Relaxed structures from a DFT study of an adlayer of CHC on W(110)

They can include metastable forms and reference structures, such as a clean host or a free molecule. Learned potentials proposed many of the starting structures, and made any amorphous part.

A slab (C16H8W64), relaxed in rev-vdW-DF2 with the first 32 atoms held:
88
Lattice="10.9878 0 0 -3.6626 10.3594 0 0 0 25" pbc="T T F"
W 0 0 6
W 2.747 0 6
W 5.494 0 6
W 8.241 0 6
W -0.916 2.59 6
W 1.831 2.59 6
W 4.578 2.59 6
W 7.325 2.59 6
W -1.831 5.18 6
W 0.916 5.18 6
W 3.663 5.18 6
W 6.41 5.18 6
W -2.747 7.769 6
W 0 7.769 6
W 2.747 7.769 6
W 5.494 7.769 6
W 0.916 1.295 8.243
W 3.663 1.295 8.243
W 6.41 1.295 8.243
W 9.156 1.295 8.243
W 0 3.885 8.243
W 2.747 3.885 8.243
W 5.494 3.885 8.243
W 8.241 3.885 8.243
W -0.916 6.475 8.243
W 1.831 6.475 8.243
W 4.578 6.475 8.243
W 7.325 6.475 8.243
W -1.831 9.064 8.243
W 0.916 9.064 8.243
W 3.663 9.064 8.243
W 6.41 9.064 8.243
W 5.499 0.002 10.441
W 1.842 2.588 10.443
W 7.321 2.593 10.441
W 3.666 5.177 10.441
W 9.156 5.174 10.441
W -0.006 7.774 10.431
W 5.499 7.76 10.443
W -3.66 10.358 10.435
W 8.249 -0.001 10.522
W -0.912 2.582 10.522
W 0.915 5.177 10.513
W -2.739 7.765 10.537
W 2.749 7.772 10.513
W -0.909 10.354 10.537
W 4.578 2.593 10.556
W 6.407 5.179 10.556
W 0.918 1.277 12.706
W 6.435 1.282 12.711
W 9.128 1.315 12.748
W 0.042 3.845 12.729
W 2.728 3.901 12.726
W 8.262 3.865 12.711
W -0.888 6.47 12.701
W 1.813 6.488 12.676
W 4.557 6.488 12.726
W 0.929 9.04 12.701
W 3.714 9.038 12.729
W 6.428 9.068 12.706
W 3.719 1.257 12.762
W 5.486 3.891 12.85
W 7.379 6.435 12.762
W -1.859 9.085 12.77
C 10.383 0.428 14.028
C 2.465 2.127 14.03
C 6.764 2.987 14.046
C -1.185 4.733 14.02
C 6.142 7.326 14.03
C -0.581 8.181 14.022
C 2.468 9.899 14.021
C 4.212 4.792 14.06
C 3.084 5.59 14.246
C 5.006 0.331 14.268
C 7.884 2.195 14.291
C 1.349 2.926 14.262
C 8.682 5.529 14.268
C 0.552 7.379 14.254
C 5.016 8.112 14.261
C -3.145 9.994 14.288
H 4.667 0.562 15.289
H 8.212 1.964 15.316
H 1.002 3.194 15.268
H 2.725 5.846 15.255
H 8.351 5.771 15.289
H 0.87 7.153 15.287
H 4.646 8.349 15.268
H -2.821 9.767 15.316

A slab (C16H8W64), relaxed in rev-vdW-DF2 with the first 32 atoms held:
88
Lattice="10.9878 0 0 -3.6626 10.3594 0 0 0 25" pbc="T T F"
W 0 0 6
W 2.747 0 6
W 5.494 0 6
W 8.241 0 6
W -0.916 2.59 6
W 1.831 2.59 6
W 4.578 2.59 6
W 7.325 2.59 6
W -1.831 5.18 6
W 0.916 5.18 6
W 3.663 5.18 6
W 6.41 5.18 6
W -2.747 7.769 6
W 0 7.769 6
W 2.747 7.769 6
W 5.494 7.769 6
W 0.916 1.295 8.243
W 3.663 1.295 8.243
W 6.41 1.295 8.243
W 9.156 1.295 8.243
W 0 3.885 8.243
W 2.747 3.885 8.243
W 5.494 3.885 8.243
W 8.241 3.885 8.243
W -0.916 6.475 8.243
W 1.831 6.475 8.243
W 4.578 6.475 8.243
W 7.325 6.475 8.243
W -1.831 9.064 8.243
W 0.916 9.064 8.243
W 3.663 9.064 8.243
W 6.41 9.064 8.243
W 0.001 -0.001 10.437
W 1.836 2.589 10.444
W 7.325 2.59 10.433
W -1.821 5.182 10.444
W 3.663 5.179 10.443
W 0 7.769 10.443
W 5.496 7.765 10.444
W 1.833 10.349 10.444
W 2.745 0.005 10.527
W -0.91 2.588 10.523
W 4.591 2.585 10.525
W 6.418 5.169 10.525
W 8.236 7.769 10.527
W 4.582 10.354 10.523
W 0.919 5.183 10.552
W 2.745 7.765 10.552
W 0.902 1.294 12.724
W 3.712 1.261 12.731
W 6.441 1.289 12.702
W 9.151 1.299 12.693
W 0.057 3.855 12.748
W 2.782 3.864 12.713
W 8.257 3.857 12.702
W 4.609 6.449 12.713
W 7.374 6.439 12.731
W -0.919 6.481 12.734
W 3.709 9.021 12.748
W -1.818 9.055 12.719
W 0.909 9.065 12.735
W 6.406 9.077 12.724
W 5.481 3.894 12.754
W 1.843 6.466 12.842
C 2.481 2.127 14.03
C 6.756 2.992 14.022
C -1.191 4.708 14.033
C 3.119 5.564 14.047
C 6.147 7.311 14.031
C -3.048 9.925 14.039
C 2.489 9.913 14.033
C 0.594 7.35 14.078
C 10.473 0.363 14.245
C 5.027 0.342 14.259
C 7.888 2.192 14.261
C 1.358 2.916 14.267
C 4.239 4.773 14.297
C 8.679 5.506 14.259
C -0.526 8.141 14.267
C 5.029 8.107 14.267
H 4.658 0.589 15.264
H 10.113 0.616 15.254
H 8.203 1.971 15.296
H 0.99 3.145 15.277
H 4.562 4.543 15.325
H 8.323 5.773 15.264
H -0.915 8.416 15.255
H 4.69 8.377 15.277

A slab (C16H8W64), relaxed in rev-vdW-DF2 with the first 32 atoms held:
88
Lattice="10.9878 0 0 -3.6626 10.3594 0 0 0 25" pbc="T T F"
W 0 0 6
W 2.747 0 6
W 5.494 0 6
W 8.241 0 6
W -0.916 2.59 6
W 1.831 2.59 6
W 4.578 2.59 6
W 7.325 2.59 6
W -1.831 5.18 6
W 0.916 5.18 6
W 3.663 5.18 6
W 6.41 5.18 6
W -2.747 7.769 6
W 0 7.769 6
W 2.747 7.769 6
W 5.494 7.769 6
W 0.916 1.295 8.243
W 3.663 1.295 8.243
W 6.41 1.295 8.243
W 9.156 1.295 8.243
W 0 3.885 8.243
W 2.747 3.885 8.243
W 5.494 3.885 8.243
W 8.241 3.885 8.243
W -0.916 6.475 8.243
W 1.831 6.475 8.243
W 4.578 6.475 8.243
W 7.325 6.475 8.243
W -1.831 9.064 8.243
W 0.916 9.064 8.243
W 3.663 9.064 8.243
W 6.41 9.064 8.243
W -0.909 2.585 10.442
W 4.584 2.585 10.443
W 0.922 5.175 10.443
W 6.416 5.175 10.443
W -2.741 7.765 10.443
W 2.753 7.765 10.444
W -0.91 10.354 10.443
W 4.584 10.355 10.443
W 1.836 2.586 10.53
W 7.33 2.586 10.53
W -1.826 5.176 10.53
W 3.667 5.176 10.53
W 0.005 7.766 10.53
W 5.499 7.766 10.53
W -3.658 10.356 10.53
W 1.836 10.356 10.53
W 0.964 1.26 12.729
W 3.678 1.284 12.729
W 6.458 1.26 12.729
W 9.172 1.284 12.729
W 2.796 3.85 12.729
W 0.015 3.873 12.729
W 5.509 3.873 12.729
W 8.289 3.85 12.729
W -0.867 6.44 12.729
W 4.627 6.44 12.729
W 1.847 6.463 12.729
W 7.34 6.463 12.729
W 0.964 9.03 12.729
W 6.458 9.03 12.729
W -1.816 9.053 12.729
W 3.678 9.053 12.729
C -0.247 2.117 14.051
C 5.246 2.117 14.052
C 1.584 4.706 14.051
C 7.078 4.707 14.051
C -2.079 7.296 14.051
C 3.415 7.296 14.051
C -0.247 9.886 14.051
C 5.246 9.886 14.051
C 2.296 0.32 14.262
C 7.789 0.319 14.262
C 4.126 2.909 14.262
C 9.62 2.909 14.262
C 0.463 5.498 14.263
C 5.958 5.499 14.262
C 2.295 8.088 14.263
C 7.788 8.088 14.262
H 1.91 0.591 15.253
H 7.404 0.591 15.253
H 3.741 3.182 15.253
H 9.235 3.181 15.253
H 0.079 5.77 15.254
H 5.572 5.769 15.253
H 1.91 8.36 15.254
H 7.404 8.361 15.254

A slab (C18H9W64), relaxed in rev-vdW-DF2 with the first 32 atoms held:
91
Lattice="10.9878 0 0 -3.6626 10.3594 0 0 0 25" pbc="T T F"
W 0 0 6
W 2.747 0 6
W 5.494 0 6
W 8.241 0 6
W -0.916 2.59 6
W 1.831 2.59 6
W 4.578 2.59 6
W 7.325 2.59 6
W -1.831 5.18 6
W 0.916 5.18 6
W 3.663 5.18 6
W 6.41 5.18 6
W -2.747 7.769 6
W 0 7.769 6
W 2.747 7.769 6
W 5.494 7.769 6
W 0.916 1.295 8.243
W 3.663 1.295 8.243
W 6.41 1.295 8.243
W 9.156 1.295 8.243
W 0 3.885 8.243
W 2.747 3.885 8.243
W 5.494 3.885 8.243
W 8.241 3.885 8.243
W -0.916 6.475 8.243
W 1.831 6.475 8.243
W 4.578 6.475 8.243
W 7.325 6.475 8.243
W -1.831 9.064 8.243
W 0.916 9.064 8.243
W 3.663 9.064 8.243
W 6.41 9.064 8.243
W 8.245 -0.001 10.409
W 6.407 5.19 10.398
W -2.731 7.773 10.443
W 2.759 0.02 10.525
W 5.489 0.012 10.516
W -0.906 2.606 10.459
W 1.835 2.585 10.529
W 4.559 2.559 10.477
W 7.333 2.594 10.516
W -1.813 5.175 10.526
W 0.909 5.167 10.511
W 3.667 5.195 10.481
W -0.002 7.769 10.547
W 2.727 7.753 10.46
W 5.491 7.766 10.508
W 7.319 10.339 10.469
W 5.522 3.935 12.63
W 3.736 9.088 12.644
W 0.885 1.272 12.689
W 6.434 1.288 12.72
W 9.187 1.319 12.671
W 2.829 3.886 12.674
W 8.205 3.95 12.712
W 4.484 6.491 12.734
W 7.276 6.493 12.655
W 6.479 9.067 12.718
W 1.772 6.431 12.824
W -0.925 6.452 12.778
W -1.824 9.072 12.774
W 0.971 9.107 12.75
W 0.049 3.838 12.996
W 3.562 1.173 13.218
C 5.322 2.26 14.025
C 1.617 2.867 14.009
C 5.777 5.644 13.994
C -2.235 7.258 14.019
C 2.278 8.286 13.984
C 5.215 9.934 13.997
C 9.275 3.006 14.101
C 7.753 0.37 14.21
C 6.896 4.85 14.234
C -0.586 9.569 14.244
C 4.251 3.098 14.272
C 0.264 5.291 14.301
C 3.35 7.463 14.297
C 7.676 8.091 14.274
C -0.713 2.136 14.393
C 2.028 1.679 14.591
C 0.487 6.547 14.618
C 0.423 10.243 14.797
H 7.43 0.664 15.22
H 7.224 4.584 15.249
H 3.958 3.462 15.264
H 3.72 7.334 15.325
H 7.284 8.272 15.284
H -0.321 1.804 15.356
H 1.716 1.222 15.54
H 0.418 7.209 15.475
H 0.99 10.226 15.727

A slab (C18H9W64), relaxed in rev-vdW-DF2 with the first 32 atoms held:
91
Lattice="10.9878 0 0 -3.6626 10.3594 0 0 0 25" pbc="T T F"
W 0 0 6
W 2.747 0 6
W 5.494 0 6
W 8.241 0 6
W -0.916 2.59 6
W 1.831 2.59 6
W 4.578 2.59 6
W 7.325 2.59 6
W -1.831 5.18 6
W 0.916 5.18 6
W 3.663 5.18 6
W 6.41 5.18 6
W -2.747 7.769 6
W 0 7.769 6
W 2.747 7.769 6
W 5.494 7.769 6
W 0.916 1.295 8.243
W 3.663 1.295 8.243
W 6.41 1.295 8.243
W 9.156 1.295 8.243
W 0 3.885 8.243
W 2.747 3.885 8.243
W 5.494 3.885 8.243
W 8.241 3.885 8.243
W -0.916 6.475 8.243
W 1.831 6.475 8.243
W 4.578 6.475 8.243
W 7.325 6.475 8.243
W -1.831 9.064 8.243
W 0.916 9.064 8.243
W 3.663 9.064 8.243
W 6.41 9.064 8.243
W 4.578 2.582 10.448
W 6.423 5.173 10.426
W 2.73 7.778 10.433
W 8.234 7.756 10.426
W 4.573 10.352 10.423
W -0.911 2.59 10.457
W 1.84 2.583 10.507
W 7.332 2.594 10.546
W 0.915 5.17 10.451
W 3.666 5.181 10.496
W 5.491 7.768 10.495
W -0.921 10.358 10.455
W 1.821 10.358 10.546
W 7.322 10.356 10.505
W -1.83 5.175 10.567
W 0.003 7.768 10.571
W 6.453 1.306 12.745
W 9.186 1.273 12.722
W 2.754 3.844 12.674
W 0.057 3.856 12.735
W 5.496 3.953 12.683
W 1.905 6.483 12.7
W 4.587 6.506 12.658
W 7.292 6.515 12.714
W -1.858 9.083 12.712
W 3.688 9.067 12.681
W 6.445 9.062 12.718
W 0.937 1.308 12.8
W 3.653 1.295 12.761
W -0.886 6.456 12.835
W 0.918 9.114 12.837
W 8.292 3.91 12.852
C 5.229 2.25 13.994
C 6.966 4.793 14.03
C 0.456 5.594 14.01
C -2.161 7.327 14.047
C 2.221 8.175 14.016
C 5.2 9.903 14.024
C 9.666 2.594 14.126
C 4.086 3.018 14.235
C 1.566 4.782 14.244
C 5.848 5.597 14.241
C -0.767 9.903 14.155
C 7.746 0.347 14.254
C 3.346 7.378 14.251
C 7.725 8.139 14.262
C 9.584 3.824 14.6
C 0.383 10.349 14.611
C 1.033 1.433 14.886
H 7.432 0.625 15.27
H 3.78 3.287 15.26
H 1.91 4.571 15.271
H 5.491 5.844 15.253
H 3.658 7.13 15.279
H 7.352 8.411 15.257
H 4.555 0.248 15.531
H -1.269 4.386 15.518
C 1.1 1.514 16.113
H 1.143 1.563 17.183

A slab (C18H9W64), relaxed in rev-vdW-DF2 with the first 32 atoms held:
91
Lattice="10.9878 0 0 -3.6626 10.3594 0 0 0 25" pbc="T T F"
W 0 0 6
W 2.747 0 6
W 5.494 0 6
W 8.241 0 6
W -0.916 2.59 6
W 1.831 2.59 6
W 4.578 2.59 6
W 7.325 2.59 6
W -1.831 5.18 6
W 0.916 5.18 6
W 3.663 5.18 6
W 6.41 5.18 6
W -2.747 7.769 6
W 0 7.769 6
W 2.747 7.769 6
W 5.494 7.769 6
W 0.916 1.295 8.243
W 3.663 1.295 8.243
W 6.41 1.295 8.243
W 9.156 1.295 8.243
W 0 3.885 8.243
W 2.747 3.885 8.243
W 5.494 3.885 8.243
W 8.241 3.885 8.243
W -0.916 6.475 8.243
W 1.831 6.475 8.243
W 4.578 6.475 8.243
W 7.325 6.475 8.243
W -1.831 9.064 8.243
W 0.916 9.064 8.243
W 3.663 9.064 8.243
W 6.41 9.064 8.243
W 8.247 0.002 10.418
W 6.411 5.179 10.408
W -2.737 7.771 10.447
W 2.733 7.755 10.444
W 2.764 0.018 10.519
W 5.489 0.009 10.522
W -0.917 2.61 10.464
W 1.844 2.595 10.501
W 4.565 2.553 10.48
W 7.34 2.586 10.531
W -1.819 5.173 10.548
W 0.896 5.174 10.498
W 3.673 5.176 10.491
W -0.007 7.779 10.533
W 5.49 7.76 10.507
W 7.31 10.341 10.452
W 0.904 1.302 12.593
W 5.529 3.933 12.644
W 3.723 9.072 12.646
W 6.426 1.282 12.729
W 2.799 3.858 12.685
W 1.83 6.464 12.728
W 4.491 6.486 12.727
W 7.271 6.496 12.665
W 6.483 9.094 12.715
W 9.191 1.341 12.758
W 8.23 3.972 12.755
W -0.905 6.499 12.786
W -1.822 9.081 12.768
W 0.962 9.101 12.76
W 0.017 3.854 13.008
W 3.529 1.166 13.231
C 5.285 2.249 14.011
C 1.408 2.79 14.042
C 5.779 5.637 13.99
C -2.246 7.27 14.014
C 2.275 8.25 13.99
C 5.213 9.924 13.998
C 7.731 0.325 14.223
C 9.406 2.666 14.209
C 4.205 3.096 14.249
C 0.471 5.376 14.212
C 6.879 4.826 14.269
C 3.357 7.438 14.299
C 7.668 8.109 14.268
C -0.599 9.565 14.256
C 1.941 1.647 14.589
C 9.475 3.918 14.631
C 0.389 6.627 14.577
C 0.413 10.233 14.807
H 7.404 0.606 15.233
H 3.941 3.477 15.245
H 7.125 4.577 15.313
H 3.718 7.297 15.329
H 7.273 8.288 15.277
H 0.397 7.288 15.437
H 1.634 1.147 15.518
H -1.554 4.496 15.548
H 0.981 10.22 15.737

A slab (C18H9W64), relaxed in rev-vdW-DF2 with the first 32 atoms held:
91
Lattice="10.9878 0 0 -3.6626 10.3594 0 0 0 25" pbc="T T F"
W 0 0 6
W 2.747 0 6
W 5.494 0 6
W 8.241 0 6
W -0.916 2.59 6
W 1.831 2.59 6
W 4.578 2.59 6
W 7.325 2.59 6
W -1.831 5.18 6
W 0.916 5.18 6
W 3.663 5.18 6
W 6.41 5.18 6
W -2.747 7.769 6
W 0 7.769 6
W 2.747 7.769 6
W 5.494 7.769 6
W 0.916 1.295 8.243
W 3.663 1.295 8.243
W 6.41 1.295 8.243
W 9.156 1.295 8.243
W 0 3.885 8.243
W 2.747 3.885 8.243
W 5.494 3.885 8.243
W 8.241 3.885 8.243
W -0.916 6.475 8.243
W 1.831 6.475 8.243
W 4.578 6.475 8.243
W 7.325 6.475 8.243
W -1.831 9.064 8.243
W 0.916 9.064 8.243
W 3.663 9.064 8.243
W 6.41 9.064 8.243
W 8.244 0 10.418
W 6.421 5.179 10.413
W 2.739 7.749 10.444
W -2.743 7.779 10.445
W 2.763 0.011 10.527
W 5.487 0.005 10.512
W -0.918 2.607 10.468
W 1.84 2.591 10.499
W 4.561 2.557 10.481
W 7.328 2.593 10.536
W -1.815 5.168 10.542
W 0.897 5.169 10.487
W 3.671 5.18 10.483
W -0.009 7.774 10.537
W 5.496 7.762 10.512
W 7.309 10.339 10.457
W 0.902 1.298 12.592
W 5.528 3.96 12.65
W 3.719 9.065 12.647
W 6.401 1.285 12.713
W 9.179 1.319 12.743
W 2.799 3.856 12.666
W -0.92 6.535 12.72
W 1.839 6.45 12.723
W 4.556 6.462 12.683
W 7.314 6.493 12.668
W 8.294 3.913 12.813
W -1.801 9.079 12.818
W 0.987 9.089 12.76
W 6.456 9.112 12.792
W 0.059 3.884 13.01
W 3.521 1.156 13.21
C 5.266 2.243 13.995
C 1.416 2.784 14.042
C 6.977 4.811 14.003
C 2.305 8.193 13.981
C 7.63 8.158 14.035
C 5.151 9.951 14.01
C 7.671 0.355 14.218
C 9.482 2.616 14.21
C 4.202 3.103 14.231
C 0.461 5.421 14.208
C 5.853 5.604 14.232
C -2.301 7.293 14.269
C 3.397 7.377 14.27
C -0.566 9.571 14.276
C 0.341 6.676 14.541
C 1.947 1.64 14.588
C 9.551 3.858 14.667
C 0.491 10.22 14.77
H 7.353 0.639 15.231
H 3.937 3.483 15.227
H 5.498 5.802 15.258
H -2.02 7.045 15.302
H 3.744 7.236 15.309
H 0.35 7.36 15.382
H 1.655 1.147 15.524
H -1.487 4.387 15.613
H 1.07 10.238 15.691
